Relaxed surfaces of FeCoNi2 (P4/mmm)

Miller indices refer to the conventional cell with roughly a = 3.5 Å, c = 3.5 Å. A slab's termination, or an adsorbate's site, needn't be the most stable one. Unless it was free, the lattice is the bulk crystal's, which may come from another functional.

A (221) slab (18 Co, 18 Fe and 36 Ni atoms, net moment 112.1 μB), relaxed in r2SCAN:
72
Lattice="4.9246 0 0 0 15.1597 0 0 0 24.6195" pbc="T T F"
Co 0 14.31 7.2
Fe 2.462 14.339 7.178
Ni 1.227 4.687 7.733
Ni 3.697 4.687 7.733
Ni 1.238 12.254 7.692
Ni 3.687 12.254 7.692
Co 0 2.636 8.304
Fe 2.462 2.614 8.284
Fe 0 10.188 8.284
Co 2.462 10.209 8.304
Ni 1.232 0.542 8.765
Ni 3.693 0.542 8.765
Ni 1.23 8.092 8.819
Ni 3.695 8.092 8.819
Co 0 6.028 9.332
Fe 2.462 6.019 9.37
Fe 0 13.555 9.4
Co 2.462 13.564 9.385
Ni 1.228 3.929 9.993
Ni 3.696 3.929 9.993
Ni 1.23 11.454 9.998
Ni 3.695 11.454 9.998
Co 2.462 1.817 10.544
Co 0 9.356 10.547
Fe 0 1.798 10.562
Fe 2.462 9.347 10.558
Ni 1.226 7.245 11.135
Ni 3.699 7.245 11.135
Ni 1.234 14.867 11.13
Ni 3.691 14.867 11.13
Co 2.462 5.188 11.736
Co 0 12.776 11.741
Fe 2.462 12.769 11.737
Fe 0 5.176 11.759
Ni 1.231 3.085 12.31
Ni 3.693 3.085 12.31
Ni 1.231 10.665 12.31
Ni 3.693 10.665 12.31
Co 0 0.982 12.883
Fe 2.462 0.994 12.86
Fe 0 8.561 12.882
Co 2.462 8.554 12.878
Ni 1.229 6.463 13.49
Ni 3.696 6.463 13.49
Ni 1.236 14.085 13.484
Ni 3.688 14.085 13.484
Co 0 4.354 14.076
Fe 2.462 4.372 14.058
Fe 0 11.984 14.062
Co 2.462 11.974 14.073
Ni 1.234 2.242 14.626
Ni 3.691 2.242 14.626
Ni 1.233 9.876 14.622
Ni 3.692 9.876 14.622
Fe 0 0.151 15.25
Co 0 7.767 15.234
Fe 2.462 7.775 15.219
Co 2.462 0.142 15.287
Ni 1.233 13.239 15.801
Ni 3.692 13.239 15.801
Ni 1.231 5.629 15.854
Ni 3.694 5.629 15.854
Co 2.462 3.534 16.316
Fe 0 3.557 16.335
Co 0 11.121 16.315
Fe 2.462 11.142 16.335
Ni 1.235 1.483 16.887
Ni 3.69 1.483 16.887
Ni 1.224 9.076 16.928
Ni 3.7 9.076 16.928
Fe 0 6.992 17.442
Co 2.462 7.02 17.419
